Relaxed point defects in BaZnSiO4 (P63)

Each is one defect in a periodic cell, named by the atoms that it adds and removes. Nearby atoms may have rearranged, and its site needn't be the most stable one. Unless it was free, the lattice is the bulk crystal's, which may come from another functional.

Co in place of one Zn atom (Ba18CoO72Si18Zn17, charge +1, atomic moments summing to 3.8 μB), loosely relaxed in r2SCAN:
126
Lattice="9.0964 0 -8.7282 -4.5482 7.8777 -8.7282 4.5482 7.8777 8.7282" pbc="T T T"
Ba 4.594 7.877 -15.258
Si 1.507 7.767 -13.751
Si 6.131 5.314 -13.626
Si 6.023 10.589 -13.627
O 4.797 9.726 -13.002
O 6.04 6.762 -12.864
O 2.697 7.181 -12.804
O 3.517 5.175 -10.893
Ba 4.488 7.849 -10.92
O -1.559 8.186 -10.902
O 2.69 10.039 -10.938
O 7.991 8.197 -10.826
Si 2.947 10.459 -9.384
Si 7.682 13.111 -9.361
Si 7.512 2.588 -9.33
Si 3.076 5.209 -9.329
Si -1.49 7.948 -9.286
Si 7.668 7.892 -9.255
O 4.329 11.32 -9.204
O 1.665 6.006 -9.137
O 7.553 6.27 -9.104
O -1.471 6.341 -9.013
O 7.538 11.539 -8.966
O 2.972 3.654 -8.851
O 1.637 11.311 -8.918
O 6.214 3.419 -8.794
O 6.248 8.581 -8.826
O -0.125 8.65 -8.732
O 7.682 1.155 -8.558
O -2.831 8.615 -8.624
O 3.103 9.052 -8.567
Zn 5.959 10.472 -8.574
O 4.251 6.017 -8.537
O 8.841 13.878 -8.52
Zn 6.038 5.308 -8.423
Zn 1.609 7.821 -8.433
O 8.899 8.446 -8.333
Ba 9.032 5.313 -6.869
Ba 4.647 13.12 -6.884
Ba 4.469 2.75 -6.761
Ba 0.013 5.283 -6.779
Ba -0.017 10.552 -6.814
Ba 8.984 10.618 -6.763
Ba 4.58 7.89 -6.579
O 5.855 10.603 -6.59
O -2.711 5.621 -6.478
O 6.329 5.616 -6.497
O 1.823 7.383 -6.542
O 6.423 15.142 -6.534
O 1.94 12.954 -6.417
Si 1.435 2.693 -4.951
Si 10.553 7.742 -4.974
Si 1.511 7.806 -4.999
Si 5.996 10.593 -4.961
O 6.037 1.519 -4.904
Si 6.116 5.304 -4.913
O 10.604 9.363 -4.855
Si 1.514 13.123 -4.866
O 1.47 9.434 -4.814
O -0.031 12.496 -4.771
O 2.854 1.929 -4.687
O 4.723 4.481 -4.694
O 9.062 7.139 -4.747
O -1.667 9.804 -4.654
O 9.266 12.385 -4.722
O 4.599 14.989 -4.652
O 0.078 7.12 -4.627
O 7.4 9.863 -4.559
O 5.991 12.144 -4.455
O 1.51 4.227 -4.405
O -1.712 4.428 -4.353
O 7.393 4.427 -4.399
O 4.748 9.744 -4.34
O 10.672 4.217 -4.197
O 6.012 6.751 -4.151
Zn 7.523 2.513 -4.115
O 2.738 7.195 -4.113
Zn 7.474 8.006 -4.068
Zn 7.614 13.16 -4.066
Zn 3.093 5.295 -4.039
Zn -1.551 7.976 -4.02
Zn 2.973 10.379 -3.998
O 2.486 12.267 -3.895
O 11.552 7.065 -3.838
Ba 4.539 2.635 -2.427
Ba 0.005 5.392 -2.438
Ba 8.943 5.446 -2.429
Ba 0.1 10.543 -2.448
Ba 9.123 10.544 -2.394
Ba 4.532 13.284 -2.417
Ba 4.518 7.845 -2.17
O 11.788 10.09 -2.168
O -0.852 13.142 -2.192
O 3.561 5.205 -2.132
O 7.853 8.112 -2.124
O 2.688 9.91 -2.104
Si 3.119 5.218 -0.564
Si 2.932 10.433 -0.576
O 10.823 6.04 -0.507
Si 7.654 7.929 -0.514
O 4.306 11.308 -0.468
O -0.199 3.437 -0.437
O 1.716 6.035 -0.379
O 7.6 6.325 -0.195
O 3.001 3.66 -0.105
O 1.631 11.317 -0.126
O 6.246 8.61 -0.045
O 4.311 6.002 0.245
O 8.945 8.597 0.219
Zn 5.925 10.507 0.223
Zn 1.408 2.644 0.3
Zn 10.725 7.829 0.329
O 3.066 9.074 0.316
Zn 1.558 13.199 0.326
Zn 6.092 5.276 0.365
Zn 1.634 7.794 0.461
Ba 4.636 7.935 2.124
O 1.207 2.925 2.245
O 5.678 10.625 2.174
O 1.996 7.19 2.323
O 5.957 6.805 4.316
O 4.775 9.702 4.458
Zn 7.498 7.966 4.596
Zn 2.976 10.403 4.641
Co 3.052 5.313 4.774
Ba 4.581 7.964 6.585

Co in place of one Zn atom (Ba18CoO72Si18Zn17, charge +3, atomic moments summing to 3.8 μB), relaxed in r2SCAN:
126
Lattice="9.0964 0 -8.7282 -4.5482 7.8777 -8.7282 4.5482 7.8777 8.7282" pbc="T T T"
Ba 4.595 7.843 -15.293
Si 1.51 7.748 -13.761
Si 6.103 5.289 -13.661
Si 6.08 10.573 -13.652
O 4.809 9.738 -13.105
O 6.024 6.761 -12.949
O 2.73 7.188 -12.832
Ba 4.558 7.893 -10.952
O 2.752 10.157 -10.99
O 3.63 5.272 -10.862
O -1.614 8.17 -10.905
O 7.826 8.178 -10.853
Si 2.953 10.465 -9.399
Si 7.634 13.128 -9.356
Si 7.5 2.613 -9.284
Si 3.079 5.203 -9.33
Si 7.619 7.894 -9.262
Si -1.498 7.952 -9.29
O 1.66 5.991 -9.167
O 8.882 3.452 -9.064
O 7.534 6.275 -9.072
O 4.329 11.314 -9.139
O -1.468 6.35 -8.99
O 1.638 11.298 -8.922
O 7.518 11.575 -8.924
O 6.22 8.581 -8.768
O -0.122 8.66 -8.778
O 6.208 3.429 -8.715
O 3.089 9.008 -8.673
O 7.663 1.139 -8.59
O -2.826 8.628 -8.606
O 8.845 13.932 -8.646
Zn 1.589 7.803 -8.475
O 8.899 8.503 -8.45
Zn 5.962 10.47 -8.524
Zn 6.026 5.324 -8.357
O 4.209 5.948 -8.423
Ba 9.018 5.329 -6.878
Ba -0.033 10.549 -6.851
Ba 4.634 13.098 -6.869
Ba 4.39 2.776 -6.761
Ba -0.022 5.271 -6.771
Ba 9.008 10.596 -6.76
O 1.762 7.426 -6.571
Ba 4.554 7.933 -6.583
O 5.876 10.643 -6.552
O 6.332 5.797 -6.465
O 6.436 15.102 -6.54
O 1.943 12.858 -6.391
Si 10.567 7.748 -4.99
Si 1.512 7.813 -5.006
O 6.027 1.498 -4.941
Si 1.464 2.712 -4.929
Si 6.152 5.317 -4.919
Si 6.015 10.587 -4.925
Si 1.505 13.113 -4.861
O 1.463 9.434 -4.8
O 10.624 9.353 -4.799
O -0.095 12.567 -4.81
O 2.867 1.924 -4.657
O 4.759 4.495 -4.711
O 9.256 12.35 -4.691
O 7.448 4.384 -4.564
O 0.116 7.1 -4.569
O 9.151 7.089 -4.58
O -1.628 9.791 -4.63
O 7.411 9.819 -4.558
O 4.616 14.959 -4.64
O -1.702 4.44 -4.419
O 6.03 12.122 -4.367
O 1.544 4.227 -4.334
O 4.748 9.747 -4.326
Zn 7.519 2.489 -4.196
O 2.811 7.2 -4.224
O 10.725 4.199 -4.148
Zn -1.549 7.937 -4.055
Zn 3.129 5.302 -4.019
O 6.128 6.666 -3.996
Zn 7.523 7.993 -4.01
Zn 2.971 10.366 -3.984
Zn 7.63 13.168 -4.014
O 2.382 12.23 -3.832
Ba 4.537 2.639 -2.436
Ba -0.058 5.33 -2.416
Ba 8.759 5.362 -2.391
Ba 0.091 10.439 -2.397
Ba 9.126 10.557 -2.388
Ba 4.479 13.252 -2.404
Ba 4.57 7.864 -2.159
O -0.939 13.074 -2.223
O 3.656 5.274 -2.132
O 7.848 8.134 -2.06
O 2.7 9.877 -2.097
O 11.815 10.203 -2.149
Si 3.131 5.218 -0.586
O 10.786 6.07 -0.564
Si 2.916 10.427 -0.572
Si 7.635 7.929 -0.458
O 1.719 6.025 -0.43
O 4.28 11.311 -0.439
O 3.003 3.638 -0.215
O 7.565 6.321 -0.159
O 1.6 11.312 -0.171
O 7.496 11.498 -0.237
O 6.227 8.608 0.015
Zn 5.909 10.51 0.221
Zn 1.423 2.658 0.293
O 4.287 5.963 0.308
Zn 10.706 7.833 0.343
O 8.926 8.572 0.297
O 3.031 9.08 0.336
Zn 1.545 13.189 0.265
Zn 6.074 5.256 0.405
Zn 1.604 7.786 0.383
Ba 4.586 7.956 2.142
O 1.39 3.044 2.238
O 5.761 10.692 2.186
O 1.745 13.423 2.198
O 1.888 7.236 2.265
O 5.978 6.8 4.283
O 4.779 9.72 4.435
Zn 7.519 7.955 4.587
Zn 2.991 10.43 4.646
O 2.674 7.059 4.697
Co 3.028 5.295 4.81
Ba 4.621 8.025 6.584

Co in place of one Zn atom (Ba18CoO72Si18Zn17, charge -1, atomic moments summing to 2 μB), loosely relaxed in r2SCAN:
126
Lattice="9.0964 0 -8.7282 -4.5482 7.8777 -8.7282 4.5482 7.8777 8.7282" pbc="T T T"
Ba 4.533 7.876 -15.235
Si 1.524 7.841 -13.703
Si 5.948 10.566 -13.682
Si 6.185 5.346 -13.609
O 2.819 7.2 -12.94
O 6.073 6.748 -12.774
O 4.815 9.755 -12.822
O 3.57 5.172 -10.872
Ba 4.547 7.833 -10.874
O -1.404 8.282 -10.865
O 7.9 8.215 -10.801
O 2.645 9.817 -10.815
Si 7.518 2.584 -9.397
Si 3.132 5.226 -9.301
Si -1.51 7.929 -9.274
Si 2.895 10.442 -9.329
O 1.738 6.068 -9.157
Si 7.669 7.924 -9.212
O 4.274 11.306 -9.229
Si 7.714 13.057 -9.235
O 6.297 13.859 -9.087
O 7.598 6.302 -9.02
O 7.472 11.448 -9.037
O 6.214 3.424 -8.895
O 2.998 3.687 -8.79
O -2.908 8.55 -8.705
O 6.237 8.571 -8.734
O 7.669 1.153 -8.612
Zn 5.884 10.477 -8.556
O 4.325 6.012 -8.498
O -0.21 8.56 -8.514
Zn 6.12 5.284 -8.356
O 8.914 8.533 -8.352
Zn 1.573 7.826 -8.323
O 3 9.142 -8.344
O 8.756 13.595 -8.099
Ba 9.239 5.247 -6.864
Ba 4.61 2.673 -6.808
Ba 0.014 5.257 -6.795
Ba 8.934 10.697 -6.784
Ba 4.555 13.171 -6.801
Ba 0.01 10.661 -6.739
Ba 4.566 7.909 -6.556
O 5.728 10.67 -6.576
O 6.224 15.354 -6.552
O 10.026 2.593 -6.519
O 1.893 7.218 -6.475
O 6.532 5.115 -6.431
O -2.613 5.752 -6.43
Si 1.404 2.657 -5.012
Si 1.52 7.76 -4.979
Si 5.99 10.608 -4.962
Si 6.083 5.206 -4.867
O 9.022 7.15 -4.888
Si 10.538 7.785 -4.928
O 1.551 9.387 -4.9
O 10.51 9.429 -4.859
Si 1.602 13.128 -4.928
O 6.068 1.585 -4.77
O 2.834 1.898 -4.779
O 4.624 4.467 -4.748
O -1.714 9.804 -4.73
O 7.395 9.839 -4.667
O 9.323 12.409 -4.737
O 10.575 4.265 -4.585
O 0.055 7.144 -4.624
O 0.282 12.262 -4.584
O 1.448 4.192 -4.465
O 4.675 15.038 -4.485
O -1.66 4.429 -4.383
O 5.908 6.774 -4.415
O 6.074 12.144 -4.419
O 2.95 12.354 -4.416
O 4.776 9.749 -4.288
Zn 7.43 7.957 -4.204
Zn 3.019 5.259 -4.064
Zn 2.969 10.438 -4.086
Zn 7.681 13.174 -4.056
O 2.674 7.158 -3.996
Zn -1.564 8.021 -4.018
Zn 7.568 2.542 -3.926
O 7.17 4.439 -3.928
O 11.378 7.175 -3.681
Ba 4.589 2.656 -2.494
Ba 9.287 5.492 -2.544
Ba -0.027 10.644 -2.457
Ba 0.008 5.415 -2.433
Ba 9.121 10.487 -2.447
Ba 4.549 13.248 -2.42
O 7.63 8.109 -2.255
Ba 4.504 7.883 -2.205
O 11.79 10.094 -2.23
O 2.651 10.154 -2.175
O 3.316 4.989 -2.143
O -0.678 13.256 -1.956
Si 3.044 5.233 -0.562
Si 7.647 7.927 -0.638
Si 2.966 10.476 -0.606
O -0.186 3.424 -0.506
O 4.368 11.311 -0.495
O 1.685 6.122 -0.375
O 3.005 14.179 -0.389
O 7.683 6.342 -0.265
O 6.132 3.471 -0.243
O 8.99 8.672 -0.083
O 4.322 6.077 0.019
O 6.283 8.595 -0.036
O 1.717 11.311 0.024
O 3.146 9.026 0.128
O 2.886 3.784 0.165
Zn 6.104 5.341 0.207
Zn 10.712 7.82 0.247
Zn 5.97 10.488 0.217
Zn 1.375 2.567 0.292
Zn 1.542 13.213 0.4
Zn 1.638 7.876 0.495
Ba 4.674 7.844 2.108
O 5.599 10.594 2.129
O 6.297 5.416 2.178
O 2.061 7.309 2.355
O 6.042 6.76 4.43
O 4.754 9.655 4.399
Zn 2.957 10.389 4.578
Zn 7.516 7.98 4.655
Co 3.104 5.256 4.827
Ba 4.498 7.919 6.466

Co in place of one Zn atom (Ba18CoO72Si18Zn17, atomic moments summing to 2.9 μB), loosely relaxed in r2SCAN:
126
Lattice="9.0964 0 -8.7282 -4.5482 7.8777 -8.7282 4.5482 7.8777 8.7282" pbc="T T T"
Ba 4.606 7.89 -15.264
Si 1.503 7.786 -13.743
Si 6.143 5.331 -13.614
Si 5.978 10.573 -13.648
O 4.772 9.7 -12.978
O 6.046 6.77 -12.837
O 2.682 7.181 -12.793
O 3.518 5.166 -10.89
Ba 4.482 7.842 -10.911
O -1.393 8.151 -10.905
O 2.656 9.984 -10.908
Si 2.936 10.446 -9.368
Si 7.511 2.587 -9.348
Si 3.083 5.205 -9.323
Si -1.47 7.92 -9.29
Si 7.688 13.094 -9.332
Si 7.683 7.899 -9.248
O 4.319 11.31 -9.231
O 1.687 6.027 -9.128
O 7.568 6.275 -9.099
O -1.477 6.31 -9.025
O 7.517 11.509 -8.976
O 1.632 11.304 -8.899
O 6.212 3.409 -8.798
O 2.968 3.653 -8.842
O 6.247 8.568 -8.83
O -2.853 8.582 -8.725
O 7.692 1.152 -8.583
O -0.153 8.61 -8.62
Zn 5.939 10.46 -8.588
O 4.27 5.999 -8.53
O 3.105 9.054 -8.527
Zn 6.066 5.301 -8.419
Zn 1.606 7.829 -8.375
O 8.822 13.811 -8.408
O 8.895 8.455 -8.305
Ba 4.652 13.136 -6.88
Ba 4.47 2.738 -6.765
Ba 0.021 5.281 -6.786
Ba 9.102 5.28 -6.818
Ba -0.051 10.6 -6.783
Ba 8.964 10.644 -6.775
Ba 4.6 7.877 -6.577
O 5.825 10.599 -6.598
O 6.381 5.543 -6.488
O -2.67 5.649 -6.459
O 1.878 7.322 -6.507
O 6.431 15.197 -6.532
Si 1.429 2.691 -4.951
Si 1.511 7.798 -4.99
Si 10.552 7.796 -4.953
Si 5.986 10.593 -4.971
O 6.019 1.535 -4.869
Si 6.104 5.297 -4.902
O 10.555 9.43 -4.881
Si 1.521 13.125 -4.879
O 9.056 7.164 -4.767
O 1.485 9.427 -4.849
O 0.029 12.454 -4.819
O 2.846 1.93 -4.671
O 4.692 4.494 -4.717
O 0.058 7.136 -4.653
O 9.27 12.412 -4.734
O 4.597 14.994 -4.678
O -1.696 9.819 -4.631
O 7.393 9.865 -4.582
O 6 12.146 -4.469
O 1.496 4.224 -4.402
O 10.572 4.234 -4.376
O -1.709 4.44 -4.33
O 7.339 4.433 -4.286
O 4.748 9.741 -4.335
O 5.971 6.775 -4.205
Zn 7.52 2.512 -4.073
Zn 7.461 8.002 -4.096
Zn 7.616 13.164 -4.066
Zn 3.076 5.296 -4.031
O 2.695 7.19 -4.048
Zn -1.555 7.998 -4.002
Zn 2.97 10.389 -4.012
O 2.556 12.283 -3.945
O 11.544 7.192 -3.806
Ba 9.059 5.471 -2.47
Ba 0.083 10.622 -2.499
Ba 4.546 2.647 -2.427
Ba 0.021 5.417 -2.434
Ba 9.122 10.535 -2.418
Ba 4.545 13.299 -2.431
Ba 4.507 7.848 -2.165
O 7.819 8.129 -2.152
O 11.774 10.096 -2.182
O 3.543 5.198 -2.125
O -1.073 8.209 -2.087
O 2.672 9.927 -2.119
O -0.85 13.163 -2.138
Si 3.115 5.213 -0.555
Si 2.936 10.427 -0.587
O -0.203 3.443 -0.464
Si 7.656 7.923 -0.542
O 4.316 11.297 -0.486
O 1.72 6.038 -0.351
O 10.821 6.018 -0.442
O 7.621 6.318 -0.247
O 2.977 3.655 -0.1
O 1.648 11.305 -0.097
O 6.254 8.595 -0.036
O 4.321 5.983 0.243
O 8.955 8.598 0.176
Zn 5.924 10.491 0.222
Zn 1.39 2.605 0.253
Zn 10.737 7.829 0.317
O 3.094 9.052 0.282
Zn 1.555 13.192 0.349
Zn 6.119 5.282 0.364
Zn 1.627 7.812 0.477
O 1.147 2.75 2.201
Ba 4.634 7.89 2.151
O 5.693 10.625 2.172
O 6.55 5.204 2.294
O 2 7.238 2.339
O 5.962 6.802 4.358
O 4.761 9.702 4.441
Zn 7.497 7.959 4.598
Zn 2.963 10.406 4.628
Co 3.025 5.355 4.745
Ba 4.54 7.923 6.537

Co in place of one Zn atom (Ba18CoO72Si18Zn17, charge +2, atomic moments summing to 4.7 μB), loosely relaxed in r2SCAN:
126
Lattice="9.0964 0 -8.7282 -4.5482 7.8777 -8.7282 4.5482 7.8777 8.7282" pbc="T T T"
Ba 4.571 7.846 -15.261
Si 1.509 7.744 -13.761
Si 6.125 5.308 -13.638
Si 6.069 10.579 -13.631
O 4.804 9.747 -13.068
O 6.042 6.762 -12.883
O 2.739 7.175 -12.854
O 2.724 10.136 -10.973
O 3.518 5.182 -10.899
Ba 4.48 7.843 -10.934
O -1.638 8.22 -10.893
Si 2.948 10.465 -9.392
Si 7.646 13.122 -9.351
Si 7.504 2.594 -9.296
Si 3.061 5.209 -9.339
Si 7.656 7.871 -9.264
Si -1.502 7.964 -9.284
O 1.646 6.001 -9.154
O 4.329 11.321 -9.157
O 8.888 3.44 -9.096
O 7.533 6.25 -9.114
O -1.475 6.356 -9.02
O 2.964 3.652 -8.872
O 6.234 8.569 -8.861
O 1.642 11.314 -8.91
O 7.516 11.562 -8.946
O 6.203 3.417 -8.758
O -0.124 8.667 -8.777
O 7.67 1.143 -8.559
O -2.824 8.626 -8.574
O 3.099 9.029 -8.634
Zn 5.957 10.445 -8.566
O 8.846 13.907 -8.602
O 4.224 6.021 -8.536
Zn 1.594 7.817 -8.46
Zn 6.007 5.313 -8.424
O 8.877 8.432 -8.331
Ba 8.994 5.342 -6.898
Ba 4.641 13.087 -6.873
Ba 4.437 2.765 -6.752
Ba 0.011 5.287 -6.769
Ba -0.014 10.523 -6.842
Ba 8.997 10.602 -6.755
O 1.774 7.426 -6.564
Ba 4.547 7.896 -6.591
O 5.893 10.583 -6.587
O -2.748 5.616 -6.497
O 6.293 5.7 -6.51
O 6.395 15.099 -6.548
O 1.943 12.889 -6.39
Si 10.568 7.749 -4.986
Si 1.515 7.81 -5.003
Si 6.006 10.574 -4.956
O 6.038 1.496 -4.937
Si 1.452 2.703 -4.94
Si 6.134 5.306 -4.939
Si 1.504 13.129 -4.857
O 1.454 9.436 -4.791
O 10.621 9.355 -4.806
O -0.098 12.586 -4.814
O 2.865 1.93 -4.674
O 4.752 4.476 -4.69
O 9.271 12.369 -4.715
O 0.104 7.101 -4.594
O 9.139 7.091 -4.615
O -1.637 9.798 -4.614
O 4.616 14.967 -4.609
O 7.437 4.407 -4.528
O 7.407 9.84 -4.543
O 1.537 4.233 -4.387
O -1.696 4.437 -4.392
O 4.741 9.74 -4.35
O 5.992 12.125 -4.449
Zn 7.511 2.503 -4.172
O 2.791 7.211 -4.179
O 10.732 4.203 -4.124
O 6.079 6.705 -4.094
Zn 7.612 13.143 -4.065
Zn 3.121 5.309 -4.043
Zn -1.536 7.949 -4.014
Zn 7.507 7.992 -4.046
Zn 2.971 10.366 -3.996
O 2.376 12.233 -3.835
Ba 4.532 2.653 -2.424
Ba 0.002 5.355 -2.434
Ba 8.769 5.375 -2.39
Ba 0.125 10.48 -2.426
Ba 9.118 10.547 -2.368
Ba 4.506 13.243 -2.407
Ba 4.547 7.843 -2.178
O -0.906 13.095 -2.214
O 3.595 5.247 -2.134
O 7.834 8.095 -2.096
O -1.087 8.166 -2.101
O 2.718 9.906 -2.094
O 11.811 10.131 -2.148
Si 3.127 5.222 -0.573
O 10.799 6.067 -0.568
Si 2.93 10.436 -0.563
Si 7.641 7.936 -0.485
O 1.713 6.023 -0.392
O 4.292 11.321 -0.43
O 3.008 3.649 -0.162
O 7.587 6.334 -0.145
O 1.613 11.318 -0.147
O 6.231 8.617 -0.025
O 8.932 8.616 0.231
Zn 5.922 10.515 0.23
Zn 1.421 2.658 0.311
O 4.297 5.99 0.282
Zn 10.7 7.837 0.336
O 3.04 9.079 0.332
Zn 1.563 13.198 0.309
Zn 6.079 5.277 0.398
Zn 1.617 7.789 0.414
Ba 4.613 7.965 2.128
O 5.701 10.639 2.185
O 1.357 3.049 2.26
O 1.934 7.219 2.289
O 5.979 6.811 4.301
O 4.786 9.718 4.471
Zn 7.522 7.972 4.607
O 2.645 7.067 4.741
Zn 2.993 10.427 4.659
Co 3.03 5.308 4.825
Ba 4.627 8.023 6.607
